Relaxed point defects in HfTaN3 (Ibca)

Each is one defect in a periodic cell, named by the atoms that it adds and removes. Nearby atoms may have rearranged, and its site needn't be the most stable one. Unless it was free, the lattice is the bulk crystal's, which may come from another functional.

One N vacancy (Hf16N47Ta16), relaxed in r2SCAN:
79
Lattice="0 9.8753 0 9.8798 9.8753 0 0 19.7506 -9.9325" pbc="T T T"
Ta 2.468 29.278 -9.928
Ta 7.427 29.968 -9.923
Ta 7.397 34.927 -9.923
Ta 0.004 27.153 -9.596
Ta 4.967 32.046 -9.631
N 1.49 25.88 -8.938
N 8.393 28.447 -8.931
N 3.458 30.851 -8.915
N 6.338 33.388 -8.929
N 1.14 23.155 -8.775
N 5.973 26.237 -8.762
N 3.906 28.101 -8.769
N 8.866 31.198 -8.758
N 1.221 18.721 -8.463
N 8.661 25.715 -8.461
N 6.189 30.637 -8.459
Hf 2.474 27.159 -7.458
Hf 4.625 19.757 -7.439
Hf 2.446 22.169 -7.39
Hf 7.401 22.224 -7.445
Hf 0.352 24.687 -7.448
Hf 5.277 24.722 -7.405
Hf 7.419 27.157 -7.45
Hf 9.55 29.626 -7.446
N 3.709 25.687 -6.458
N 1.231 20.79 -6.438
N 8.666 23.654 -6.433
N 6.164 28.585 -6.422
N 1.044 16.353 -6.119
N 3.914 21.299 -6.104
N 5.977 23.141 -6.109
N 8.847 28.082 -6.12
N 3.452 18.557 -5.953
N 8.387 20.937 -5.959
N 6.428 25.854 -5.979
N 1.493 13.623 -5.948
Ta 4.942 17.289 -5.295
Ta 9.862 22.227 -5.288
Ta 2.46 15.165 -4.953
Ta 7.415 19.39 -4.962
Ta 7.409 24.32 -4.964
Ta 2.48 20.1 -4.945
Ta 4.951 22.225 -4.611
Ta 9.877 27.157 -4.63
N 1.495 18.567 -3.965
N 6.438 20.934 -3.961
N 8.379 25.874 -3.974
N 3.443 13.628 -3.942
N 1.043 11.42 -3.806
N 3.902 16.351 -3.815
N 5.976 18.197 -3.81
N 8.838 23.141 -3.803
N 3.719 10.902 -3.489
N 6.161 13.781 -3.485
N 1.215 15.847 -3.494
N 8.663 18.717 -3.494
Hf 2.473 7.415 -2.48
Hf 0.33 9.877 -2.476
Hf 2.472 12.333 -2.482
Hf 7.416 12.346 -2.476
Hf 4.608 14.818 -2.471
Hf 9.527 14.83 -2.488
Hf 7.409 17.283 -2.476
Hf 5.274 19.738 -2.486
N 3.724 8.847 -1.456
N 1.205 13.79 -1.483
N 6.154 15.856 -1.454
N 8.671 20.795 -1.451
N 5.973 11.417 -1.162
N 8.836 16.363 -1.15
N 1.045 8.336 -1.148
N 3.873 13.292 -1.081
N 3.447 6.132 -0.99
N 6.44 8.697 -0.991
N 1.5 11.067 -0.98
N 8.384 13.632 -0.971
Ta 4.94 7.414 -0.326
Ta 9.876 12.344 -0.318
Ta 2.403 4.599 -0.079
